Relaxed structures: I41md NbP(001) on Fd-3m MgSc2S4(100)

5 cells of NbP(001) on 1 of MgSc2S4(100), with [120] along [011]; the film is strained by +0.9% and +0.9% in the plane and −0.7% along its normal. The learned potential PET-MAD placed the film on the substrate, for up to three pairs of terminations. DFT then relaxed up to 6 Å on each side of the interface, with the rest of the substrate held and the rest of the film rigid, and the same atoms of each slab alone.

The strained slab of I41md NbP(001) alone (25 Nb and 25 P atoms), relaxed in r2SCAN+rVV10:
50
Lattice="7.5195 0 0 0 7.5195 0 0 0 25.6" pbc="T T F"
Nb 5.267 0.858 6.681
Nb 2.26 2.361 6.681
Nb 6.77 3.865 6.682
Nb 3.763 5.369 6.682
Nb 0.756 6.873 6.682
P 3.011 0.105 7.477
P 0.003 1.61 7.477
P 4.515 3.113 7.478
P 1.507 4.617 7.477
P 6.019 6.122 7.477
Nb 1.508 0.858 9.399
Nb 6.019 2.362 9.399
Nb 3.011 3.866 9.399
Nb 0.004 5.37 9.399
Nb 4.515 6.874 9.399
P 6.771 0.106 10.335
P 3.763 1.61 10.335
P 0.755 3.114 10.335
P 5.267 4.618 10.335
P 2.259 6.122 10.335
Nb 3.011 0.106 12.226
Nb 0.004 1.61 12.226
Nb 4.515 3.114 12.226
Nb 1.508 4.618 12.226
Nb 6.019 6.122 12.226
P 5.269 0.859 13.152
P 2.261 2.362 13.152
P 6.773 3.866 13.152
P 3.765 5.37 13.152
P 0.757 6.874 13.152
Nb 6.776 0.109 15.037
Nb 3.768 1.613 15.037
Nb 0.76 3.117 15.037
Nb 5.272 4.62 15.037
Nb 2.264 6.124 15.037
P 1.513 0.862 15.989
P 6.024 2.365 15.989
P 3.017 3.869 15.989
P 0.009 5.373 15.989
P 4.521 6.877 15.989
Nb 5.274 0.863 17.924
Nb 2.266 2.366 17.924
Nb 6.778 3.87 17.924
Nb 3.77 5.374 17.924
Nb 0.762 6.878 17.924
P 3.017 0.112 18.788
P 0.009 1.616 18.788
P 4.52 3.12 18.788
P 1.512 4.623 18.788
P 6.024 6.127 18.788
